Relaxed structures from a DFT study of Co on Ga's site in Ga2O3 (C2/m); on the Ga site with 6 O at a mean 2.00 Å

They can include metastable forms, forms that only their symmetry keeps from distorting, and reference structures, such as a clean host or a free molecule. Many lattices were held, and may come from another functional. Learned potentials proposed many of the starting structures, and made any amorphous part.

A supercell with the defect (1 Co, 67 Ga and 102 O atoms, charge -1, net moment 3 μB), relaxed in HSE06:
170
Lattice="-3.3507 -4.5598 -11.2842 -1.3888 -12.1593 5.641 -10.8679 6.0797 -5.6454" pbc="T T T"
Ga -13.517 1.518 -15.267
O -13.065 -4.561 -13.498
O -13.067 -1.522 -13.495
O -13.063 1.517 -13.492
Ga -10.182 -3.042 -12.95
Ga -10.182 -0.001 -12.95
O -9.188 -4.558 -12.667
O -9.198 -1.524 -12.657
Ga -13.404 -6.083 -12.34
Ga -13.417 -3.041 -12.338
Ga -13.416 -0.002 -12.335
O -11.517 -6.081 -11.661
O -5.383 -4.557 -11.651
O -11.526 -3.039 -11.658
O -11.525 -0.006 -11.652
O -13.564 -7.601 -10.931
O -7.439 -6.075 -10.926
O -13.575 -4.558 -10.93
O -7.443 -3.044 -10.916
O -13.58 -1.52 -10.925
Ga -11.684 -10.644 -10.244
Ga -11.671 -7.601 -10.237
Ga -5.553 -6.077 -10.23
Ga -11.686 -4.557 -10.247
Ga -5.541 -3.033 -10.242
Ga -11.688 -1.518 -10.244
Ga -11.685 1.521 -10.242
O -9.762 -7.6 -9.914
O -3.636 -6.079 -9.917
O -9.781 -4.554 -9.941
O -9.777 -1.522 -9.915
O -9.783 1.511 -9.906
Ga -8.778 -9.129 -9.609
Ga -8.779 -6.069 -9.612
Ga -8.788 -3.043 -9.62
Ga -8.783 -0.003 -9.629
O -12.032 -12.165 -9.083
O -12.04 -9.129 -9.096
O -5.879 -7.598 -9.075
O -12.039 -6.071 -9.098
O -5.864 -4.547 -9.088
O -12.033 -3.036 -9.087
O -5.88 -1.518 -9.079
O -12.034 0 -9.084
O -12.023 3.043 -9.081
O -8.253 -9.215 -7.889
O -8.253 -5.986 -7.892
O -8.331 0.002 -7.851
O -8.332 -12.178 -7.843
O -8.331 -3.022 -7.849
Ga -5.435 -13.68 -7.305
Ga -5.443 -10.642 -7.305
Ga -11.575 -9.118 -7.317
Ga -5.46 -7.599 -7.286
Ga -11.574 -6.081 -7.318
Ga -5.44 -4.557 -7.307
Ga -11.568 -3.039 -7.313
Ga -5.43 -1.518 -7.305
Ga -11.572 0.001 -7.312
Ga -11.568 3.04 -7.308
O -4.445 -12.162 -7.021
O -10.591 -10.643 -7.024
O -4.453 -9.121 -7.024
O -10.637 -7.6 -7.045
O -4.451 -6.078 -7.023
O -10.589 -4.556 -7.028
O -4.442 -3.037 -7.018
O -10.585 -1.516 -7.022
O -10.584 1.519 -7.018
O -10.58 4.558 -7.017
Ga -8.671 -13.679 -6.68
Ga -8.663 -10.624 -6.695
Co -8.664 -7.6 -6.694
Ga -8.66 -4.575 -6.699
Ga -2.537 -3.041 -6.685
Ga -8.669 -1.52 -6.69
Ga -8.669 1.519 -6.694
O -6.769 -13.69 -6.005
O -6.755 -10.673 -5.995
O -12.914 -9.13 -6.004
O -12.911 -6.069 -6.004
O -6.753 -4.527 -6
O -6.769 -1.506 -6.01
O -6.774 1.52 -6.008
O -6.713 -7.6 -5.934
O -8.83 -12.186 -5.276
O -2.708 -4.561 -5.277
O -8.827 -3.014 -5.284
O -2.697 -1.517 -5.276
O -8.832 0.005 -5.283
O -8.834 3.035 -5.281
O -8.814 -9.226 -5.247
O -8.813 -5.975 -5.249
Ga -6.934 -12.153 -4.598
Ga -6.952 -9.112 -4.603
Ga -13.054 -7.6 -4.604
Ga -6.952 -6.085 -4.605
Ga -6.935 -3.043 -4.603
Ga -6.937 -0.001 -4.602
Ga -6.945 3.038 -4.599
O -5.015 -15.197 -4.273
O -5.015 -12.167 -4.265
O -11.142 -7.602 -4.273
O -5.029 -6.072 -4.251
O -11.166 -4.556 -4.267
O -5.02 -3.028 -4.268
O -11.155 -1.524 -4.279
O -5.025 0.005 -4.267
O -11.157 1.518 -4.279
O -5.028 -9.125 -4.249
Ga -4.025 -13.681 -3.978
Ga -4.04 -10.641 -3.976
Ga -10.158 -9.133 -3.994
Ga -4.053 -7.597 -3.979
Ga -10.155 -6.072 -3.996
Ga -4.046 -4.554 -3.975
Ga -10.164 -3.044 -3.993
Ga -4.032 -1.512 -3.977
Ga -10.173 -0.002 -3.987
Ga -10.174 3.038 -3.984
O -7.257 -10.648 -3.427
O -7.305 -7.599 -3.421
O -7.259 -4.548 -3.431
O -7.276 -1.517 -3.442
O -7.284 1.517 -3.441
O -3.575 -13.68 -2.202
O -3.584 -10.638 -2.2
O -9.726 -9.124 -2.207
O -3.587 -7.596 -2.203
O -9.722 -6.08 -2.21
O -3.581 -4.553 -2.203
O -9.713 -3.041 -2.216
O -3.579 -1.516 -2.204
O -3.587 1.519 -2.199
Ga -6.816 -10.639 -1.658
Ga -6.827 -7.597 -1.661
Ga -6.817 -4.557 -1.662
Ga -6.823 -1.52 -1.668
O -5.829 -12.16 -1.363
O -5.837 -9.116 -1.36
O -5.835 -6.08 -1.37
O -11.964 -4.56 -1.377
O -5.832 -3.034 -1.37
Ga -10.056 -7.601 -1.059
Ga -10.05 -4.56 -1.056
Ga -3.921 -12.159 -1.042
Ga -3.927 -9.114 -1.044
Ga -3.926 -6.075 -1.044
Ga -3.924 -3.036 -1.039
Ga -3.926 0 -1.04
O -2.039 -9.114 -0.365
O -8.17 -7.605 -0.367
O -2.038 -6.08 -0.367
O -8.163 -4.559 -0.373
O -2.034 -3.038 -0.361
O -4.093 -10.633 0.37
O -4.093 -7.597 0.37
O -10.221 -6.085 0.356
O -4.09 -4.558 0.359
Ga -2.201 -10.64 1.047
Ga -2.199 -7.603 1.044
Ga -2.207 -4.559 1.055
O -6.423 -9.117 1.375
O -6.429 -6.086 1.35
Ga -5.431 -10.632 1.668
Ga -5.435 -7.594 1.67
O -2.541 -12.163 2.205
O -2.544 -9.121 2.206
O -2.519 -6.089 2.198
Ga -2.084 -12.159 3.978
